Relaxed surfaces of Mg2TeCl2 (R-3m)

Miller indices refer to the conventional cell with roughly a = 3.9 Å, c = 26.1 Å. A slab's termination, or an adsorbate's site, needn't be the most stable one. Unless it was free, the lattice is the bulk crystal's, which may come from another functional.

A (0001) slab (4 Cl, 4 Mg and 2 Te atoms), relaxed in r2SCAN+rVV10:
10
Lattice="3.8701 0 0 -1.935 3.3516 0 0 0 29.2783" pbc="T T F"
Cl 0 0 6.984
Mg 1.935 1.117 8.255
Te 0 2.234 10.065
Mg 0 0 11.871
Cl 1.935 1.117 13.142
Cl 0 2.234 16.136
Mg 0 0 17.407
Te 1.935 1.117 19.213
Mg 0 2.234 21.023
Cl 0 0 22.295

A (0001) slab (6 Cl, 6 Mg and 3 Te atoms), relaxed in r2SCAN+rVV10 with the first 5 atoms held:
15
Lattice="3.8701 0 0 -1.935 3.3516 0 0 0 38.1915" pbc="T T F"
Cl 0 2.234 16.073
Mg 0 0 17.315
Te 1.935 1.117 19.096
Mg 0 2.234 20.876
Cl 0 0 22.118
Cl 0 0 6.93
Mg 1.935 1.117 8.203
Te 0 2.234 10.011
Mg 0 0 11.818
Cl 1.935 1.117 13.087
Cl 1.935 1.117 25.105
Mg 0 2.234 26.373
Te 0 0 28.18
Mg 1.935 1.117 29.989
Cl 0 2.234 31.261
